Relaxed structures from a DFT study of an adlayer of NH2 on Si-terminated Mo3Si(110)

They can include metastable forms and reference structures, such as a clean host or a free molecule. Learned potentials proposed many of the starting structures, and made any amorphous part.

A slab (H28Mo48N14Si24), relaxed in rev-vdW-DF2 with the first 32 atoms held:
114
Lattice="11.9807 0 0 -3.9936 11.2955 0 0 0 22.5" pbc="T T F"
Si 5.99 0 6
Si 9.984 1.412 6
Si 1.997 2.824 6
Si 5.99 4.236 6
Si -1.997 5.648 6
Si 1.997 7.06 6
Si 5.99 8.472 6
Si -1.997 9.884 6
Mo 0.499 0.706 6.865
Mo 3.494 0.706 6.865
Mo -0.499 3.53 6.865
Mo 8.486 3.53 6.865
Mo 4.493 6.354 6.865
Mo 7.488 6.354 6.865
Mo 0.499 9.178 6.865
Mo 3.494 9.178 6.865
Mo 7.987 0.706 7.729
Mo 5.99 2.118 7.729
Mo 3.994 3.53 7.729
Mo 1.997 4.942 7.729
Mo 0 6.354 7.729
Mo -1.997 7.766 7.729
Mo 7.987 9.178 7.729
Mo 5.99 10.589 7.729
Mo 1.498 2.118 8.594
Mo 10.483 2.118 8.594
Mo 6.489 4.942 8.594
Mo 9.485 4.942 8.594
Mo 2.496 7.766 8.594
Mo 5.491 7.766 8.594
Mo -1.498 10.589 8.594
Mo 1.498 10.589 8.594
Si 4.019 1.434 9.431
Si 7.959 2.85 9.412
Si 8.018 7.072 9.417
Si -0.03 8.47 9.42
Si 4.025 9.902 9.441
Si 0.037 4.255 9.454
Si 3.983 5.618 9.452
Si 7.96 11.288 9.452
Mo 6.574 0.769 10.297
Mo 9.451 0.658 10.365
Mo 2.531 3.581 10.387
Mo 1.488 6.296 10.355
Mo -1.406 6.382 10.374
Mo -2.579 9.176 10.382
Mo 6.502 9.241 10.354
Mo 5.39 3.483 10.454
Mo 2.022 9.216 11.036
Mo 1.994 0.683 11.078
Mo -0.013 2.125 11.125
Mo 10.001 3.587 11.068
Mo 8 4.964 11.076
Mo 5.981 6.334 11.063
Mo 3.998 7.77 11.14
Mo 0.012 10.618 11.096
Mo 7.679 2.242 11.975
Mo 8.295 7.657 11.986
Mo -0.302 7.906 11.983
Mo 4.33 1.863 12.244
Mo 3.38 5.086 12.233
Mo 7.315 10.714 12.244
Mo 0.656 4.837 12.252
Mo 4.586 10.488 12.254
Si 6.018 0.012 12.61
Si 10.03 1.736 12.795
Si 1.858 2.499 12.807
Si 6.104 4.244 12.758
Si -1.995 5.719 12.77
Si 2.041 7.395 12.801
Si 5.945 8.19 12.798
Si -2.009 9.858 12.77
N 7.149 3.262 13.926
N -0.867 4.905 13.938
N 2.044 4.949 13.929
N 4.92 5.004 13.892
N 8.866 6.644 13.946
N -0.849 8.988 13.926
N -3.159 10.64 13.932
N 5.942 10.609 13.932
N 2.988 10.668 13.984
H 5.162 5.959 14.221
H -0.078 9.59 14.236
H 1.054 0.305 14.257
N 4.53 1.967 14.311
H -1.157 3.964 14.268
H 8.069 6.099 14.294
H 2.755 9.723 14.348
H 7.943 3.742 14.357
H 9.825 0.135 14.535
N 1.513 2.173 14.547
H 2.168 4.129 14.534
H 1.937 5.759 14.549
H 6.061 9.798 14.548
N 10.24 2.125 14.558
H 6.571 2.763 14.617
N 2.294 7.802 14.558
N 5.7 7.796 14.557
H 7.318 0.001 14.718
H 4.647 4.414 14.686
H -0.531 5.469 14.726
H 9.282 7.15 14.737
H -1.233 8.505 14.747
H -3.499 10.069 14.712
H 5.019 1.271 14.877
H 3.92 2.506 14.927
H 0.795 2.712 15.029
H 11.01 1.69 15.071
H 9.404 2.179 15.144
H 3.067 7.357 15.06
H 4.926 8.229 15.066
H 2.25 1.86 15.18
H 6.522 7.719 15.16
H 1.464 7.831 15.156

A slab (H28Mo48N14Si24), relaxed in rev-vdW-DF2 with the first 32 atoms held:
114
Lattice="11.9807 0 0 -3.9936 11.2955 0 0 0 22.5" pbc="T T F"
Si 5.99 0 6
Si 9.984 1.412 6
Si 1.997 2.824 6
Si 5.99 4.236 6
Si -1.997 5.648 6
Si 1.997 7.06 6
Si 5.99 8.472 6
Si -1.997 9.884 6
Mo 0.499 0.706 6.865
Mo 3.494 0.706 6.865
Mo -0.499 3.53 6.865
Mo 8.486 3.53 6.865
Mo 4.493 6.354 6.865
Mo 7.488 6.354 6.865
Mo 0.499 9.178 6.865
Mo 3.494 9.178 6.865
Mo 7.987 0.706 7.729
Mo 5.99 2.118 7.729
Mo 3.994 3.53 7.729
Mo 1.997 4.942 7.729
Mo 0 6.354 7.729
Mo -1.997 7.766 7.729
Mo 7.987 9.178 7.729
Mo 5.99 10.589 7.729
Mo 1.498 2.118 8.594
Mo 10.483 2.118 8.594
Mo 6.489 4.942 8.594
Mo 9.485 4.942 8.594
Mo 2.496 7.766 8.594
Mo 5.491 7.766 8.594
Mo -1.498 10.589 8.594
Mo 1.498 10.589 8.594
Si 4.026 1.408 9.42
Si 7.967 2.8 9.412
Si 0.009 4.272 9.395
Si 8.015 7.077 9.412
Si -0.032 8.467 9.449
Si 3.964 5.641 9.466
Si 4.024 9.889 9.453
Si 7.976 11.283 9.464
Mo 2.533 3.598 10.317
Mo 9.461 0.647 10.352
Mo 6.564 0.705 10.371
Mo 5.432 3.49 10.358
Mo 1.46 6.318 10.4
Mo -1.449 6.454 10.412
Mo -2.588 9.162 10.412
Mo 6.515 9.239 10.376
Mo 2.002 0.755 11.084
Mo 0.021 2.13 11.111
Mo 9.988 3.575 11.054
Mo 7.979 4.931 11.052
Mo 5.979 6.323 11.06
Mo 1.996 9.21 11.068
Mo -0.023 10.575 11.147
Mo 3.983 7.783 11.162
Mo 4.309 2.009 11.993
Mo 7.699 2.186 11.984
Mo 0.409 4.71 11.987
Mo 8.257 7.599 12.008
Mo 3.538 4.995 12.18
Mo -0.432 8.003 12.161
Mo 4.645 10.48 12.252
Mo 7.34 10.771 12.258
Si 6.178 4.112 12.738
Si 2.077 7.095 12.748
Si 5.975 0.062 12.773
Si 10.064 1.746 12.798
Si 2.015 2.84 12.845
Si 9.977 5.6 12.755
Si 5.917 8.158 12.814
Si -2.122 10.048 12.763
N 5.032 4.857 13.882
N -0.697 5.015 13.948
N 1.03 8.01 13.912
N -1.518 8.782 13.95
N 3.115 10.508 13.944
N 5.992 10.602 13.95
N 4.886 1.003 13.963
N 7.261 3.188 13.968
N 2.597 5.875 14.018
N 8.777 6.356 13.955
H 1.098 9.028 13.99
N -3.125 10.975 13.954
H 7.898 5.838 14.059
H 1.111 0.663 14.184
H 5.255 5.812 14.228
H 2.924 9.544 14.235
H 4.069 0.486 14.307
H 8.107 3.674 14.281
H -0.961 4.103 14.371
H -2.296 8.261 14.364
N 10.344 2.176 14.539
H 1.904 5.269 14.463
H 9.894 0.127 14.558
N 1.71 2.459 14.611
H 4.661 4.273 14.638
N 5.646 7.738 14.566
H 6.115 9.786 14.56
H 5.302 1.52 14.747
H -0.386 5.665 14.68
H 3.264 6.219 14.718
H -0.929 9.152 14.704
H 3.459 11.047 14.746
H 6.845 2.709 14.774
H 0.739 7.58 14.798
H -3.434 10.485 14.8
H 9.109 6.615 14.894
H 11.181 1.799 14.992
H 1.04 3.076 15.082
H 4.853 8.153 15.065
H 9.557 2.185 15.193
H 2.552 2.394 15.191
H 6.458 7.693 15.187

A slab (H28Mo48N14Si24), relaxed in rev-vdW-DF2 with the first 32 atoms held:
114
Lattice="11.9807 0 0 -3.9936 11.2955 0 0 0 22.5" pbc="T T F"
Si 5.99 0 6
Si 9.984 1.412 6
Si 1.997 2.824 6
Si 5.99 4.236 6
Si -1.997 5.648 6
Si 1.997 7.06 6
Si 5.99 8.472 6
Si -1.997 9.884 6
Mo 0.499 0.706 6.865
Mo 3.494 0.706 6.865
Mo -0.499 3.53 6.865
Mo 8.486 3.53 6.865
Mo 4.493 6.354 6.865
Mo 7.488 6.354 6.865
Mo 0.499 9.178 6.865
Mo 3.494 9.178 6.865
Mo 7.987 0.706 7.729
Mo 5.99 2.118 7.729
Mo 3.994 3.53 7.729
Mo 1.997 4.942 7.729
Mo 0 6.354 7.729
Mo -1.997 7.766 7.729
Mo 7.987 9.178 7.729
Mo 5.99 10.589 7.729
Mo 1.498 2.118 8.594
Mo 10.483 2.118 8.594
Mo 6.489 4.942 8.594
Mo 9.485 4.942 8.594
Mo 2.496 7.766 8.594
Mo 5.491 7.766 8.594
Mo -1.498 10.589 8.594
Mo 1.498 10.589 8.594
Si 4.018 1.413 9.424
Si 7.963 2.818 9.424
Si 0.01 4.248 9.428
Si 8.031 7.062 9.419
Si -0.03 8.449 9.444
Si 4.023 9.905 9.434
Si 7.967 11.282 9.449
Si 3.962 5.637 9.45
Mo 2.527 3.58 10.341
Mo 6.563 0.718 10.354
Mo 9.46 0.66 10.353
Mo 5.412 3.511 10.366
Mo 1.456 6.264 10.356
Mo -1.391 6.404 10.448
Mo -2.565 9.14 10.389
Mo 6.509 9.23 10.355
Mo 2.007 9.221 11.049
Mo 1.986 0.673 11.072
Mo 0.008 2.134 11.141
Mo 10.005 3.581 11.073
Mo 7.987 4.936 11.073
Mo 5.988 6.309 11.067
Mo 4.044 7.793 11.124
Mo -0.002 10.569 11.111
Mo 4.327 1.997 11.987
Mo 7.664 2.204 11.985
Mo 8.277 7.628 12.007
Mo 0.613 4.748 12.245
Mo -0.32 7.97 12.177
Mo 4.597 10.459 12.21
Mo 3.379 5.017 12.254
Mo 7.285 10.744 12.256
Si 2.146 7.211 12.576
Si 5.973 0.065 12.767
Si 10.028 1.735 12.794
Si 1.982 2.535 12.799
Si 6.029 4.165 12.766
Si 9.905 5.657 12.777
Si 5.957 8.169 12.805
Si -2.179 9.993 12.753
N 7.167 3.276 13.945
N -0.894 4.899 13.932
N 2.018 4.95 13.948
N 4.897 4.965 13.934
N -1.232 8.972 13.934
N 3.072 10.446 13.92
N 5.9 10.606 13.921
N 4.88 0.975 13.969
N 8.775 6.538 13.969
N 1.075 7.612 13.978
N -3.251 10.807 13.971
H 2.882 9.466 14.147
H 7.987 3.812 14.248
H 7.913 6.034 14.202
H 4.071 0.447 14.317
H 1.031 0.464 14.271
H -1.161 3.943 14.255
H 5.154 5.92 14.254
H 1.209 8.517 14.436
H 9.768 0.131 14.522
H -0.555 9.518 14.481
H 5.997 9.79 14.538
N 10.273 2.132 14.557
N 1.73 2.172 14.57
H 2.146 4.134 14.555
H 2.022 5.761 14.573
N 5.662 7.781 14.551
H -1.797 8.431 14.597
H 4.574 4.401 14.726
H 0.714 6.938 14.661
H 3.43 10.937 14.746
H 5.298 1.486 14.756
H 6.772 2.795 14.762
H -0.595 5.441 14.752
H 9.149 6.94 14.84
H -3.571 10.253 14.771
H 4.802 8.076 15.019
H 11.028 1.661 15.061
H 0.976 2.634 15.083
H 2.546 2.041 15.172
H 9.444 2.201 15.154
H 6.442 7.754 15.21

A slab (H32Mo48N16Si24), relaxed in rev-vdW-DF2 with the first 32 atoms held:
120
Lattice="11.9807 0 0 -3.9936 11.2955 0 0 0 22.5" pbc="T T F"
Si 5.99 0 6
Si 9.984 1.412 6
Si 1.997 2.824 6
Si 5.99 4.236 6
Si -1.997 5.648 6
Si 1.997 7.06 6
Si 5.99 8.472 6
Si -1.997 9.884 6
Mo 0.499 0.706 6.865
Mo 3.494 0.706 6.865
Mo -0.499 3.53 6.865
Mo 8.486 3.53 6.865
Mo 4.493 6.354 6.865
Mo 7.488 6.354 6.865
Mo 0.499 9.178 6.865
Mo 3.494 9.178 6.865
Mo 7.987 0.706 7.729
Mo 5.99 2.118 7.729
Mo 3.994 3.53 7.729
Mo 1.997 4.942 7.729
Mo 0 6.354 7.729
Mo -1.997 7.766 7.729
Mo 7.987 9.178 7.729
Mo 5.99 10.589 7.729
Mo 1.498 2.118 8.594
Mo 10.483 2.118 8.594
Mo 6.489 4.942 8.594
Mo 9.485 4.942 8.594
Mo 2.496 7.766 8.594
Mo 5.491 7.766 8.594
Mo -1.498 10.589 8.594
Mo 1.498 10.589 8.594
Si 4.021 1.434 9.419
Si 7.96 2.841 9.39
Si 0.025 4.265 9.446
Si 3.971 5.624 9.444
Si -0.035 8.442 9.43
Si 4.022 9.893 9.43
Si 8.031 7.084 9.456
Si 7.952 11.264 9.456
Mo 9.444 0.638 10.336
Mo 6.581 0.773 10.287
Mo 5.378 3.485 10.434
Mo 2.527 3.594 10.362
Mo 1.462 6.318 10.376
Mo -2.511 9.19 10.426
Mo 6.509 9.211 10.366
Mo -1.447 6.375 10.515
Mo 1.997 0.693 11.016
Mo 9.988 3.551 11.038
Mo 7.986 4.924 11.033
Mo 2.013 9.234 11.019
Mo 0.001 10.618 11.049
Mo -0.016 2.106 11.108
Mo 5.977 6.29 11.058
Mo 4.003 7.765 11.113
Mo 7.669 2.276 11.966
Mo 8.342 7.742 12.084
Mo 4.329 1.83 12.213
Mo 0.641 4.755 12.176
Mo 3.354 5.088 12.225
Mo -0.353 7.969 12.19
Mo 4.579 10.463 12.221
Mo 7.314 10.727 12.209
Si 6.031 0.007 12.582
Si 9.978 1.645 12.758
Si 1.921 2.526 12.775
Si 6.037 4.223 12.75
Si 2.135 7.492 12.778
Si 5.91 8.106 12.791
Si -1.786 5.859 13.046
H -0.661 10.662 13.423
H 7.849 5.646 13.748
Si -2.649 9.312 13.746
N -0.862 9.681 13.692
N -0.89 4.527 13.848
H 1.273 0.472 13.859
N 7.077 3.212 13.927
H 10.675 3.589 13.89
N 4.845 4.938 13.912
N 1.953 5.036 13.874
N 8.658 6.257 13.885
N 5.933 10.506 13.883
N 3.01 10.714 13.97
N -3.322 10.953 13.988
N -0.763 7.04 14.113
N 4.495 1.852 14.29
H 5.078 5.887 14.262
H 7.824 3.698 14.43
H 2.797 9.778 14.361
H 9.8 0.038 14.485
H 2.05 4.217 14.498
H 1.858 5.861 14.474
N 5.633 7.727 14.543
N 2.341 7.842 14.544
H -0.315 9.491 14.542
H 6.072 9.693 14.493
N 10.08 1.907 14.554
N 1.646 2.416 14.568
H 6.462 2.689 14.567
H 0.031 6.595 14.575
H 7.357 0.068 14.677
H 4.553 4.326 14.681
H 5.014 1.171 14.849
H -0.533 4.743 14.788
H 8.729 6.614 14.843
H -1.322 7.542 14.825
H -3.879 11.07 14.838
H 3.863 2.363 14.909
H 0.683 2.538 14.881
H 2.119 1.695 15.113
H 9.271 2.223 15.088
H 3.058 7.338 15.071
H 6.443 7.568 15.144
H 1.515 7.987 15.13
H 4.888 8.202 15.058
H 10.872 1.697 15.162
N -2.711 8.706 15.473
H 8.323 8.486 15.794
H -2.322 9.373 16.148

A slab (H32Mo48N16Si24), relaxed in rev-vdW-DF2 with the first 32 atoms held:
120
Lattice="11.9807 0 0 -3.9936 11.2955 0 0 0 22.5" pbc="T T F"
Si 5.99 0 6
Si 9.984 1.412 6
Si 1.997 2.824 6
Si 5.99 4.236 6
Si -1.997 5.648 6
Si 1.997 7.06 6
Si 5.99 8.472 6
Si -1.997 9.884 6
Mo 0.499 0.706 6.865
Mo 3.494 0.706 6.865
Mo -0.499 3.53 6.865
Mo 8.486 3.53 6.865
Mo 4.493 6.354 6.865
Mo 7.488 6.354 6.865
Mo 0.499 9.178 6.865
Mo 3.494 9.178 6.865
Mo 7.987 0.706 7.729
Mo 5.99 2.118 7.729
Mo 3.994 3.53 7.729
Mo 1.997 4.942 7.729
Mo 0 6.354 7.729
Mo -1.997 7.766 7.729
Mo 7.987 9.178 7.729
Mo 5.99 10.589 7.729
Mo 1.498 2.118 8.594
Mo 10.483 2.118 8.594
Mo 6.489 4.942 8.594
Mo 9.485 4.942 8.594
Mo 2.496 7.766 8.594
Mo 5.491 7.766 8.594
Mo -1.498 10.589 8.594
Mo 1.498 10.589 8.594
Si 4.026 1.408 9.408
Si 7.954 2.809 9.4
Si 0.013 4.267 9.444
Si 3.957 5.634 9.442
Si -0.025 8.451 9.438
Si 4.017 9.894 9.439
Si 8.03 7.074 9.45
Si 7.952 11.259 9.458
Mo 9.459 0.643 10.336
Mo 2.513 3.601 10.34
Mo 6.573 0.715 10.368
Mo 5.394 3.504 10.37
Mo 1.454 6.316 10.399
Mo -2.506 9.159 10.417
Mo 6.522 9.21 10.369
Mo -1.407 6.42 10.476
Mo 1.984 0.692 10.996
Mo 9.994 3.547 11.041
Mo 7.97 4.919 11.032
Mo 0.004 2.121 11.129
Mo 5.974 6.28 11.065
Mo 4.016 7.766 11.095
Mo 1.994 9.218 11.066
Mo -0.01 10.583 11.089
Mo 4.298 1.957 11.985
Mo 7.677 2.251 11.966
Mo 8.338 7.717 12.09
Mo 0.606 4.787 12.207
Mo 3.345 5.043 12.229
Mo 4.612 10.448 12.201
Mo 7.333 10.749 12.217
Mo -0.342 7.944 12.279
Si 9.893 5.564 12.749
Si 6.01 0.063 12.76
Si 10.008 1.683 12.771
Si 1.984 2.533 12.777
Si 5.992 4.193 12.753
Si 2.215 7.42 12.775
Si 5.912 8.1 12.79
H -0.938 10.768 13.165
N -0.96 9.785 13.523
Si -2.704 9.308 13.76
N 7.145 3.289 13.922
N -0.942 4.721 13.857
N 4.833 4.926 13.945
N 1.941 4.988 13.89
N 8.698 6.31 13.898
N 3.124 10.537 13.921
N 5.936 10.533 13.874
N 4.955 1.051 13.964
H 1.23 0.476 14.13
H -1.21 3.748 14.095
H 7.819 5.816 14.06
N -3.38 10.944 14.056
H 7.977 3.816 14.206
H 2.9 9.573 14.244
H 5.093 5.867 14.298
N -0.267 7.479 14.312
H -0.308 9.681 14.312
H 9.797 0.055 14.484
H 4.234 0.522 14.463
N 10.215 2.013 14.544
H 2.038 4.175 14.508
H 1.875 5.814 14.495
N 2.515 7.748 14.514
N 5.673 7.737 14.55
H 6.062 9.717 14.482
N 1.815 2.217 14.56
H 0.186 6.628 14.632
H 5.452 1.604 14.671
H 4.49 4.337 14.712
H -0.722 5.211 14.731
H 3.488 11.096 14.7
H 6.77 2.828 14.761
H 9.069 6.726 14.76
H 7.97 10.964 14.86
H 3.228 7.198 14.996
H -1.03 7.713 14.961
H 11.009 1.662 15.082
H 2.65 2.154 15.144
H 9.408 2.18 15.146
H 1.013 2.546 15.102
H 6.5 7.623 15.138
H 1.667 7.878 15.077
H 4.915 8.19 15.067
N -2.657 8.694 15.478
H 8.4 8.437 15.836
H -2.272 9.379 16.137

A slab (H32Mo48N16Si24), relaxed in rev-vdW-DF2 with the first 32 atoms held:
120
Lattice="11.9807 0 0 -3.9936 11.2955 0 0 0 22.5" pbc="T T F"
Si 5.99 0 6
Si 9.984 1.412 6
Si 1.997 2.824 6
Si 5.99 4.236 6
Si -1.997 5.648 6
Si 1.997 7.06 6
Si 5.99 8.472 6
Si -1.997 9.884 6
Mo 0.499 0.706 6.865
Mo 3.494 0.706 6.865
Mo -0.499 3.53 6.865
Mo 8.486 3.53 6.865
Mo 4.493 6.354 6.865
Mo 7.488 6.354 6.865
Mo 0.499 9.178 6.865
Mo 3.494 9.178 6.865
Mo 7.987 0.706 7.729
Mo 5.99 2.118 7.729
Mo 3.994 3.53 7.729
Mo 1.997 4.942 7.729
Mo 0 6.354 7.729
Mo -1.997 7.766 7.729
Mo 7.987 9.178 7.729
Mo 5.99 10.589 7.729
Mo 1.498 2.118 8.594
Mo 10.483 2.118 8.594
Mo 6.489 4.942 8.594
Mo 9.485 4.942 8.594
Mo 2.496 7.766 8.594
Mo 5.491 7.766 8.594
Mo -1.498 10.589 8.594
Mo 1.498 10.589 8.594
Si 4.02 1.429 9.423
Si 7.957 2.837 9.391
Si 0.02 4.27 9.449
Si 3.97 5.625 9.445
Si -0.029 8.45 9.44
Si 4.019 9.897 9.432
Si 8.036 7.08 9.454
Si 7.956 11.266 9.461
Mo 9.447 0.644 10.341
Mo 6.573 0.763 10.289
Mo 5.379 3.485 10.432
Mo 2.522 3.598 10.363
Mo 1.462 6.319 10.397
Mo -2.499 9.177 10.431
Mo 6.515 9.217 10.363
Mo -1.406 6.425 10.48
Mo 1.999 0.7 11.015
Mo 9.992 3.551 11.039
Mo 7.976 4.931 11.031
Mo 1.999 9.222 11.033
Mo -0.006 2.12 11.116
Mo 5.982 6.301 11.059
Mo 4.02 7.774 11.091
Mo -0.009 10.608 11.08
Mo 7.671 2.259 11.956
Mo 8.343 7.73 12.092
Mo 4.333 1.843 12.213
Mo 0.614 4.802 12.207
Mo 3.357 5.072 12.223
Mo 4.568 10.473 12.218
Mo 7.301 10.736 12.225
Mo -0.336 7.949 12.286
Si 6.025 0.009 12.591
Si 6.052 4.227 12.746
Si 10.004 1.684 12.766
Si 1.919 2.53 12.778
Si 9.907 5.566 12.754
Si 2.224 7.475 12.781
Si 5.918 8.128 12.786
H -0.801 10.76 13.32
N -0.922 9.77 13.609
Si -2.668 9.31 13.764
N 7.105 3.232 13.913
N -0.938 4.707 13.86
N 1.966 5.032 13.882
N 4.867 4.955 13.906
N 8.707 6.316 13.889
N 5.898 10.544 13.89
H 1.207 0.48 13.967
N 2.998 10.707 13.971
N -3.375 10.941 14.029
H -1.222 3.736 14.086
H 7.842 5.797 14.057
H 5.109 5.905 14.246
N 4.505 1.879 14.288
N -0.264 7.433 14.307
H 2.818 9.755 14.348
H 7.876 3.716 14.38
H -0.302 9.6 14.411
H 9.749 0.066 14.494
N 10.165 2.024 14.546
H 2.045 4.209 14.501
H 1.895 5.855 14.489
N 2.518 7.836 14.517
N 5.676 7.754 14.54
H 6.021 9.729 14.502
N 1.637 2.4 14.559
H 6.512 2.719 14.58
H 0.187 6.575 14.611
H 7.338 0.057 14.685
H 4.58 4.353 14.686
H -0.727 5.18 14.745
H 9.073 6.74 14.75
H 5.026 1.204 14.851
H 3.886 2.407 14.904
H 0.693 2.562 14.91
H 8.025 11.009 14.868
H 3.22 7.274 15.003
H -1.015 7.673 14.968
H 10.893 1.612 15.133
H 2.156 1.742 15.139
H 9.324 2.203 15.098
H 6.501 7.627 15.127
H 1.647 7.907 15.059
H 4.916 8.195 15.063
N -2.676 8.695 15.478
H 8.375 8.46 15.832
H -2.258 9.345 16.151

A slab (H40Mo48N20Si24), relaxed in rev-vdW-DF2 with the first 32 atoms held:
132
Lattice="11.9807 0 0 -3.9936 11.2955 0 0 0 22.5" pbc="T T F"
Si 5.99 0 6
Si 9.984 1.412 6
Si 1.997 2.824 6
Si 5.99 4.236 6
Si -1.997 5.648 6
Si 1.997 7.06 6
Si 5.99 8.472 6
Si -1.997 9.884 6
Mo 0.499 0.706 6.865
Mo 3.494 0.706 6.865
Mo -0.499 3.53 6.865
Mo 8.486 3.53 6.865
Mo 4.493 6.354 6.865
Mo 7.488 6.354 6.865
Mo 0.499 9.178 6.865
Mo 3.494 9.178 6.865
Mo 7.987 0.706 7.729
Mo 5.99 2.118 7.729
Mo 3.994 3.53 7.729
Mo 1.997 4.942 7.729
Mo 0 6.354 7.729
Mo -1.997 7.766 7.729
Mo 7.987 9.178 7.729
Mo 5.99 10.589 7.729
Mo 1.498 2.118 8.594
Mo 10.483 2.118 8.594
Mo 6.489 4.942 8.594
Mo 9.485 4.942 8.594
Mo 2.496 7.766 8.594
Mo 5.491 7.766 8.594
Mo -1.498 10.589 8.594
Mo 1.498 10.589 8.594
Si 4.03 1.442 9.42
Si 0.018 4.281 9.4
Si 3.988 5.639 9.41
Si 8.005 7.093 9.411
Si 4.012 9.954 9.423
Si 7.977 11.268 9.436
Si 7.973 2.79 9.474
Si -0.032 8.43 9.465
Mo 2.562 3.601 10.314
Mo 6.537 9.264 10.318
Mo 9.449 0.693 10.439
Mo 5.48 3.503 10.389
Mo 1.501 6.332 10.434
Mo -1.464 6.365 10.378
Mo 6.487 0.749 10.479
Mo -2.49 9.165 10.473
Mo 2.043 0.739 11.021
Mo 0.071 2.13 10.969
Mo 8.003 4.952 11.046
Mo 5.966 6.389 11.035
Mo 4.037 7.846 10.994
Mo 2.016 9.189 11.002
Mo 0.023 10.591 11.001
Mo 10.013 3.529 11.076
Mo 3.572 5.119 11.981
Mo 7.506 10.785 12.034
Mo 0.504 4.707 12.078
Mo 8.291 7.615 12.1
Mo 4.287 2.189 12.152
Mo -0.317 7.704 12.169
Mo 4.479 10.398 12.176
Mo 7.509 2.2 12.31
Si 1.92 2.707 12.764
Si 5.951 8.449 12.777
Si 5.897 0.094 12.945
H 6.309 6.035 13.037
Si -2.145 9.467 13.046
H 9.679 3.648 13.143
H 8.287 4.737 13.104
H -0.404 1.968 13.204
N -1.368 4.209 13.252
N 5.515 5.384 13.304
N 8.516 5.779 13.306
H 3.456 0.056 13.444
Si -1.662 6.015 13.442
H 2.143 9.041 13.377
H 3.64 7.316 13.488
H 1.456 0.526 13.632
N 11.027 1.165 13.568
N 2.674 9.901 13.626
Si 6.248 3.806 13.732
N 4.336 0.447 13.785
N 3.066 6.499 13.764
N -2.911 10.878 13.783
Si 9.301 1.469 13.853
Si 1.294 6.839 13.875
H -0.913 3.693 14.011
N -0.706 9.021 14.005
H 5.165 5.897 14.126
N 8.7 8.4 14.087
H 0.058 9.689 14.08
N 6.725 1.192 14.22
N 4.593 3.164 14.17
H 7.993 5.882 14.191
N 0.982 5.113 14.282
N 5.112 10.996 14.282
H 3.886 3.866 14.4
H 11.475 0.92 14.459
H 7.891 8.829 14.545
H 5.966 10.494 14.542
N 1.825 2.507 14.604
N 5.87 8.221 14.602
H 2.863 9.851 14.643
H 1.711 4.49 14.653
H 3.406 6.197 14.692
H 9.166 7.752 14.744
H 4.309 0.599 14.81
H 6.106 1.741 14.814
H -3.194 10.75 14.765
H 7.383 0.817 14.902
H 4.495 2.467 14.914
H 0.172 5.032 14.909
H -0.845 8.536 14.894
H 2.395 1.768 15.023
H 4.429 10.708 14.989
H 0.912 2.498 15.071
H 6.357 7.446 15.06
H 4.966 8.36 15.062
N -1.664 6.222 15.226
N 6.935 4.232 15.347
N 9.284 2.145 15.541
H 9.51 3.138 15.63
N 1.135 7.513 15.561
H 7.556 3.515 15.738
H -0.869 6.625 15.731
H 1.215 8.52 15.708
H 9.684 5.695 15.832
H 6.262 4.502 16.073
H 9.828 1.635 16.246
H 1.717 7.051 16.267
